Relaxed point defects in Al2CdSiP4 (Pmn21)

Each is one defect in a periodic cell, named by the atoms that it adds and removes. Nearby atoms may have rearranged, and its site needn't be the most stable one. Unless it was free, the lattice is the bulk crystal's, which may come from another functional.

Na in place of one Cd atom (Al16Cd7NaP32Si8, charge -1), loosely relaxed in r2SCAN+rVV10:
64
Lattice="7.8374 6.6358 -6.3865 7.8374 -6.6358 -6.3865 -7.8374 6.6358 -6.3865" pbc="T T T"
P 7.838 5.645 -16.621
Al 5.891 4.431 -15.985
Al 9.785 4.431 -15.986
P 7.838 1.307 -13.728
P 2.171 4.373 -13.609
P 5.761 4.417 -13.611
P 9.914 4.417 -13.612
P 2.161 11.038 -13.583
P 3.923 0.98 -13.419
P 11.753 0.98 -13.419
P 3.931 7.586 -13.409
Al 1.982 2.204 -12.786
Al 5.865 2.206 -12.808
Al 9.811 2.206 -12.808
Si 3.937 5.413 -12.802
Al 2.006 8.827 -12.77
Cd 7.837 5.598 -12.744
P 3.93 -1.339 -10.549
P 11.746 -1.338 -10.549
P 3.93 5.284 -10.545
P -1.798 2.22 -10.411
P 1.799 2.221 -10.41
P 6.027 2.221 -10.446
P 9.649 2.221 -10.446
P -1.792 8.853 -10.404
P 1.793 8.853 -10.404
P 0.001 5.655 -10.265
P 7.838 -0.981 -10.161
P 7.838 5.641 -10.191
Al 5.879 -2.218 -9.559
Al 9.797 -2.218 -9.559
Cd 3.919 1.039 -9.581
Cd 11.756 1.039 -9.581
Si 0.001 1.167 -9.608
Si 7.838 1.212 -9.614
Al 5.891 4.407 -9.566
Al 9.785 4.407 -9.567
Al -1.917 4.45 -9.613
Al 1.918 4.451 -9.613
Cd 3.924 7.666 -9.593
Si 0.001 7.768 -9.594
P 7.838 1.712 -7.466
P 0.001 1.324 -7.357
P 7.838 -5.317 -7.342
P 5.668 -2.262 -7.222
P -2.099 4.402 -7.228
P 2.1 4.402 -7.228
P 5.678 4.403 -7.196
P 3.908 0.951 -7.023
Na 7.838 -0.841 -6.597
Al 5.856 -4.432 -6.4
Si 3.902 -1.222 -6.416
Al -1.971 2.195 -6.405
Al 1.972 2.195 -6.405
Al 5.833 2.191 -6.384
Si -3.885 5.463 -6.411
Si 3.887 5.463 -6.41
Cd 7.838 5.559 -6.412
Cd 0.001 5.577 -6.343
P 3.908 -1.352 -4.159
P -1.795 2.217 -4.034
P 1.796 2.218 -4.033
Cd 3.914 1.03 -3.207
Si 0.001 1.171 -3.204

Na in place of one Cd atom (Al16Cd7NaP32Si8, charge +1), relaxed in r2SCAN+rVV10:
64
Lattice="7.8374 6.6358 -6.3865 7.8374 -6.6358 -6.3865 -7.8374 6.6358 -6.3865" pbc="T T T"
P 7.838 5.675 -16.558
Al 9.804 4.451 -16.087
Al 5.888 4.441 -15.971
Cd 3.926 7.686 -15.949
P 10.554 4.194 -13.766
P 7.849 1.37 -13.715
P 2.128 4.426 -13.568
P 5.712 4.385 -13.607
P 2.103 11.04 -13.581
P 11.733 0.872 -13.405
P 3.914 0.998 -13.406
P 3.934 7.615 -13.403
Al 1.996 2.249 -12.766
Al 5.865 2.193 -12.75
Si 3.909 5.453 -12.778
Al 1.965 8.805 -12.779
Cd 0.012 12.286 -12.751
Al 9.838 2.101 -12.732
Cd 7.579 5.74 -12.667
P 3.904 -1.258 -10.609
P 11.748 -1.329 -10.518
P 3.93 5.29 -10.531
P 6.049 2.245 -10.391
P 9.638 2.234 -10.394
P -1.8 2.268 -10.395
P 1.805 2.252 -10.398
P -1.772 8.884 -10.396
P 1.811 8.859 -10.401
P 0.007 5.69 -10.286
P 7.858 5.677 -10.174
P 7.822 -0.971 -10.123
Al 5.836 -2.195 -9.723
Cd 3.921 1.086 -9.578
Si 0.012 1.207 -9.603
Al 5.894 4.441 -9.56
Al 9.78 4.426 -9.552
Al -1.862 4.489 -9.557
Al 1.911 4.478 -9.605
Cd 3.912 7.655 -9.583
Cd -3.909 7.778 -9.552
Si 0.011 7.8 -9.587
Al 9.795 -2.193 -9.519
Si 7.83 1.214 -9.531
P 4.963 -2.51 -7.433
P 0.022 1.349 -7.351
P 7.813 -5.209 -7.329
P 7.847 1.294 -7.317
P -2.098 4.432 -7.2
P 2.082 4.425 -7.221
P 5.746 4.433 -7.195
P 3.942 1.1 -7.009
Na 7.466 -1.311 -6.602
Si -3.924 5.476 -6.456
Al -1.979 2.217 -6.408
Al 5.952 2.249 -6.376
Al 1.959 2.258 -6.369
Si 3.905 5.385 -6.378
Al 5.78 -4.552 -6.347
Cd 0.002 5.626 -6.316
Si 3.911 -0.937 -6.189
P 3.935 -1.28 -4.021
P -1.811 2.209 -4.035
P 1.791 2.257 -4.009
Si 0.002 1.217 -3.188

Na in place of one Cd atom (Al16Cd7NaP32Si8, charge +3), loosely relaxed in r2SCAN+rVV10:
64
Lattice="7.8374 6.6358 -6.3865 7.8374 -6.6358 -6.3865 -7.8374 6.6358 -6.3865" pbc="T T T"
P 7.811 5.671 -16.516
Al 9.784 4.448 -16.078
Al 5.853 4.427 -15.977
Cd 4.017 7.702 -15.967
P 10.541 4.136 -13.773
P 7.845 1.512 -13.718
P 1.681 5.367 -13.693
P 5.385 4.349 -13.639
P 2.049 11.059 -13.624
P 11.783 0.758 -13.445
P 3.926 0.997 -13.418
P 4.117 7.79 -13.419
Si 3.767 5.694 -12.784
Al 2.124 8.856 -12.77
Al 9.899 2.029 -12.749
Al 5.843 2.217 -12.674
Cd 7.294 5.734 -12.709
Cd -0.021 12.269 -12.708
Al 1.919 1.875 -12.615
P 3.87 -1.261 -10.615
P 3.919 5.293 -10.571
P 11.759 -1.312 -10.543
P 9.722 2.205 -10.422
P -1.737 2.311 -10.415
P -1.721 8.863 -10.408
P 1.856 8.863 -10.408
P 7.739 -0.985 -10.311
P 1.847 2.247 -10.339
P 6.123 2.241 -10.314
P 0.036 5.715 -10.19
P 7.863 5.689 -10.239
Al 5.802 -2.207 -9.746
Al 9.721 -2.021 -9.601
Cd 3.986 1.063 -9.567
Si 7.948 1.117 -9.628
Si 0.027 1.209 -9.567
Al 9.771 4.414 -9.605
Al 1.945 4.498 -9.589
Al 5.92 4.465 -9.582
Cd 3.953 7.651 -9.602
Cd -3.867 7.763 -9.58
Si 0.056 7.835 -9.564
Al -1.865 4.51 -9.53
P 4.926 -2.585 -7.482
P 8.268 0.822 -7.366
P 7.799 -5.2 -7.346
P 0.109 1.311 -7.316
P 5.849 4.262 -7.213
P 2.118 4.386 -7.218
P -2.092 4.497 -7.198
P 4 1.03 -7.007
Si -3.957 5.452 -6.456
Cd 0.043 5.716 -6.477
Al 6.062 2.01 -6.357
Al -1.81 2.32 -6.378
Si 3.983 5.266 -6.393
Al 5.748 -4.61 -6.346
Al 2.033 2.245 -6.306
Na 7.136 -1.728 -6.224
Si 3.888 -1.012 -6.201
P 3.937 -1.293 -4.028
P -1.77 2.206 -4.025
P 1.848 2.333 -3.92
Si 0.051 1.221 -3.214

Na in place of one Cd atom (Al16Cd7NaP32Si8, atomic moments summing to 0.5 μB), relaxed in r2SCAN+rVV10:
64
Lattice="7.8374 6.6358 -6.3865 7.8374 -6.6358 -6.3865 -7.8374 6.6358 -6.3865" pbc="T T T"
P 7.838 5.672 -16.623
Al 5.898 4.444 -16
Al 9.777 4.444 -16
P 7.838 1.322 -13.734
P 2.348 4.293 -13.686
P 5.74 4.409 -13.619
P 9.936 4.41 -13.62
P 2.131 11.049 -13.601
P 3.935 0.965 -13.422
P 11.741 0.966 -13.421
P 3.919 7.633 -13.414
Al 1.998 2.165 -12.766
Al 5.873 2.197 -12.785
Al 9.804 2.197 -12.785
Si 3.965 5.494 -12.763
Cd 7.838 5.615 -12.76
Al 1.96 8.843 -12.78
P 3.914 -1.311 -10.559
P 11.762 -1.31 -10.559
P 3.923 5.313 -10.528
P -1.799 2.243 -10.408
P 1.801 2.243 -10.408
P 6.038 2.239 -10.424
P 9.639 2.239 -10.424
P -1.791 8.87 -10.409
P 1.793 8.87 -10.409
P 0.001 5.673 -10.285
P 7.838 -0.96 -10.166
P 7.838 5.667 -10.208
Al 5.875 -2.199 -9.626
Al 9.801 -2.199 -9.626
Cd 3.923 1.061 -9.584
Cd 11.753 1.061 -9.584
Si 0.001 1.189 -9.608
Si 7.838 1.225 -9.572
Al 5.893 4.436 -9.58
Al 9.783 4.436 -9.58
Al -1.905 4.471 -9.608
Al 1.907 4.471 -9.608
Cd 3.917 7.7 -9.59
Si 0.001 7.789 -9.603
P 7.838 -5.274 -7.351
P 0 1.335 -7.358
P 7.838 1.418 -7.368
P 5.492 -2.342 -7.299
P -2.1 4.415 -7.23
P 2.102 4.415 -7.231
P 5.708 4.413 -7.215
P 3.92 0.998 -7.028
Na 7.839 -1.16 -6.618
Al 5.841 -4.47 -6.38
Si 3.874 -1.142 -6.376
Al -1.971 2.213 -6.41
Al 1.972 2.213 -6.411
Al 5.879 2.206 -6.393
Si -3.902 5.451 -6.419
Si 3.905 5.451 -6.419
Cd 0 5.594 -6.352
Cd 7.838 5.598 -6.411
P 3.916 -1.323 -4.141
P -1.795 2.228 -4.042
P 1.797 2.228 -4.042
Cd 3.921 1.064 -3.204
Si 0.001 1.193 -3.213

Na in place of one Cd atom (Al16Cd7NaP32Si8, charge +2, atomic moments summing to 0.5 μB), loosely relaxed in r2SCAN+rVV10:
64
Lattice="7.8374 6.6358 -6.3865 7.8374 -6.6358 -6.3865 -7.8374 6.6358 -6.3865" pbc="T T T"
P 7.852 5.634 -16.616
Al 5.854 4.496 -15.995
Al 9.771 4.426 -15.938
P 2.412 4.263 -13.68
P 7.768 1.334 -13.645
P 5.687 4.399 -13.628
P 9.892 4.38 -13.601
P 2.12 11.048 -13.577
P 3.899 0.954 -13.37
P 11.72 0.976 -13.4
P 3.926 7.632 -13.403
Al 9.793 2.187 -12.772
Al 1.97 8.83 -12.824
Al 1.955 2.146 -12.722
Al 5.798 2.213 -12.73
Si 3.987 5.515 -12.712
Cd 7.817 5.586 -12.729
P 11.72 -1.298 -10.55
P 0.773 6.366 -10.556
P 3.886 -1.39 -10.527
P 4.058 5.289 -10.499
P 1.807 8.5 -10.467
P -1.784 2.128 -10.44
P 5.993 2.191 -10.397
P 9.626 2.238 -10.427
P 1.758 2.331 -10.373
P -1.901 8.929 -10.406
P 7.835 5.663 -10.191
P 7.814 -0.969 -10.14
Al 9.771 -2.213 -9.633
Cd 3.855 1.043 -9.573
Cd 11.694 1.027 -9.574
Si 7.822 1.219 -9.596
Al 9.738 4.429 -9.556
Al 5.87 -2.205 -9.516
Si 0.032 1.169 -9.548
Al -2.384 4.093 -9.474
Al 5.961 4.371 -9.524
Al 2.062 4.564 -9.541
Cd 4.076 7.638 -9.523
Cd -3.954 7.683 -9.521
Si -0.19 7.969 -9.457
P 7.808 1.641 -7.441
P 7.824 -5.298 -7.331
P -0.012 1.305 -7.315
P 5.677 -2.255 -7.17
P -2.092 4.421 -7.202
P 2.089 4.401 -7.196
P 5.675 4.403 -7.174
P 3.884 0.936 -7.02
Na 7.943 -0.931 -6.79
Al 5.827 -4.451 -6.422
Si 3.885 -1.224 -6.419
Al -1.966 2.201 -6.373
Al 1.968 2.178 -6.385
Al 5.804 2.18 -6.398
Si -3.929 5.44 -6.389
Si 3.883 5.467 -6.405
Cd 7.811 5.579 -6.406
Cd 0.025 5.583 -6.324
P 3.861 -1.3 -4.156
P 1.801 2.208 -4.017
P -1.773 2.261 -4.023
Si -0.001 1.188 -3.189
